Relaxed surfaces of CaPt2Be2 (I4/mmm)

Miller indices refer to the conventional cell with roughly a = 4.0 Å, c = 9.6 Å. A slab's termination, or an adsorbate's site, needn't be the most stable one. Unless it was free, the lattice is the bulk crystal's, which may come from another functional.

A (001) slab (12 Be, 6 Ca and 12 Pt atoms), relaxed in r2SCAN:
30
Lattice="5.6874 0 0 0 5.6874 0 0 0 29.456" pbc="T T F"
Ca 0 0 7.714
Be 2.844 0 8.917
Be 0 2.844 8.92
Pt 1.439 1.439 9.87
Pt 4.248 1.439 9.87
Pt 1.439 4.249 9.87
Pt 4.248 4.249 9.87
Be 0 0 10.926
Be 2.844 2.844 11
Ca 2.844 0 12.301
Ca 0 2.844 12.295
Be 0 0 13.655
Be 2.844 2.844 13.657
Pt 1.421 1.422 14.728
Pt 4.266 1.422 14.728
Pt 1.421 4.266 14.728
Pt 4.266 4.266 14.728
Be 2.844 0 15.799
Be 0 2.844 15.801
Ca 0 0 17.161
Ca 2.844 2.844 17.155
Be 2.844 0 18.456
Be 0 2.844 18.53
Pt 1.439 1.405 19.586
Pt 4.248 1.405 19.586
Pt 1.439 4.282 19.586
Pt 4.248 4.282 19.586
Be 0 0 20.536
Be 2.844 2.844 20.539
Ca 0 2.844 21.742

A (001) slab (6 Be, 3 Ca and 6 Pt atoms), relaxed in r2SCAN with the first 5 atoms held:
15
Lattice="4.0216 0 0 0 4.0216 0 0 0 28.1334" pbc="T T F"
Ca 2.011 2.011 12.322
Be 0 0 13.645
Pt 2.011 0 14.728
Pt 0 2.011 14.728
Be 2.011 2.011 15.811
Ca 0 0 7.61
Be 2.011 2.011 8.85
Pt 2.011 0 9.905
Pt 0 2.011 9.905
Be 0 0 11.039
Ca 0 0 17.144
Be 2.011 2.011 18.509
Pt 2.011 0 19.552
Pt 0 2.011 19.552
Be 0 0 20.452

A (105) slab (24 Be, 12 Ca and 24 Pt atoms), relaxed in r2SCAN:
60
Lattice="8.0432 0 0 -2.0108 11.1462 0 0 0 25.4371" pbc="T T F"
Ca -0.001 0.169 7.648
Be 2.05 2.558 7.956
Be 5.99 2.55 7.953
Pt 2.029 4.74 8.238
Pt 6.014 4.733 8.228
Pt -0.001 2.81 8.674
Pt 4.021 2.812 8.817
Be -0.002 5.2 8.859
Be 4.023 5.154 9.028
Ca 2.022 7.477 9.246
Ca 6.021 7.433 9.281
Pt 2.035 1.005 9.626
Pt 6.006 1.004 9.626
Be 0.025 9.936 9.655
Be 3.996 9.934 9.653
Be -0.001 1.461 10.499
Pt 6.031 10.305 10.46
Pt 2.011 10.358 10.518
Be 4.021 1.484 10.623
Ca 2.001 3.884 10.96
Ca 6.041 3.88 10.961
Be 0.004 6.293 11.316
Be 4.017 6.28 11.309
Pt 0.004 8.535 11.399
Pt 4.017 8.537 11.404
Pt 6.031 6.741 12.316
Pt 2.012 6.752 12.31
Be 6.034 9.005 12.345
Be 2.01 9.042 12.374
Ca 1.992 0.262 12.719
Ca 6.051 0.265 12.718
Be 4.022 2.632 13.063
Be -0.001 2.668 13.092
Pt 0.001 4.932 13.122
Pt 4.02 4.921 13.127
Pt 2.015 3.136 14.033
Pt 6.028 3.139 14.038
Be 2.015 5.393 14.128
Be 6.028 5.381 14.121
Ca -0.009 7.793 14.476
Ca 4.032 7.79 14.477
Be 2.012 10.189 14.814
Pt 4.021 1.316 14.919
Be 6.033 10.212 14.939
Pt 0.001 1.368 14.977
Be 2.036 1.74 15.785
Be 6.007 1.737 15.783
Pt 0.026 10.67 15.812
Pt 3.997 10.668 15.811
Ca 0.012 4.24 16.156
Ca 4.01 4.197 16.191
Be 2.009 6.52 16.409
Be 6.034 6.474 16.579
Pt 2.012 8.862 16.62
Pt 6.033 8.864 16.763
Pt 0.019 6.941 17.209
Pt 4.004 6.933 17.199
Be 0.042 9.123 17.484
Be 3.982 9.116 17.481
Ca 0.001 0.358 17.789

A (116) slab (16 Be, 8 Ca and 16 Pt atoms), relaxed in r2SCAN:
40
Lattice="5.6874 0 0 0 9.7946 0 0 0 25.2897" pbc="T T F"
Be 0 3.36 7.77
Pt 1.478 4.968 7.843
Pt 4.209 4.968 7.843
Ca 0 9.782 7.898
Be 0 6.533 8.189
Be 2.844 0.607 9.01
Pt 1.447 2.315 9.1
Pt 4.24 2.315 9.1
Ca 2.844 7.23 9.164
Be 2.844 4.144 9.41
Be 0 7.835 10.232
Ca 0 4.726 10.495
Pt 1.422 9.605 10.553
Pt 4.265 9.605 10.553
Be 0 1.617 10.721
Be 2.844 5.376 11.71
Ca 2.844 2.248 11.945
Pt 1.417 7.141 11.937
Pt 4.271 7.141 11.937
Be 2.844 8.9 12.206
Be 0 2.921 13.084
Ca 0 9.573 13.345
Pt 1.427 4.68 13.353
Pt 4.26 4.68 13.353
Be 0 6.444 13.58
Be 2.844 0.409 14.568
Pt 1.421 2.216 14.737
Pt 4.266 2.216 14.737
Ca 2.844 7.095 14.795
Be 2.844 3.986 15.057
Be 0 7.677 15.88
Ca 0 4.59 16.126
Pt 1.396 9.505 16.19
Pt 4.291 9.505 16.19
Be 0 1.419 16.28
Be 2.844 5.287 17.101
Ca 2.844 2.039 17.392
Pt 1.365 6.853 17.446
Pt 4.322 6.853 17.446
Be 2.844 8.461 17.519
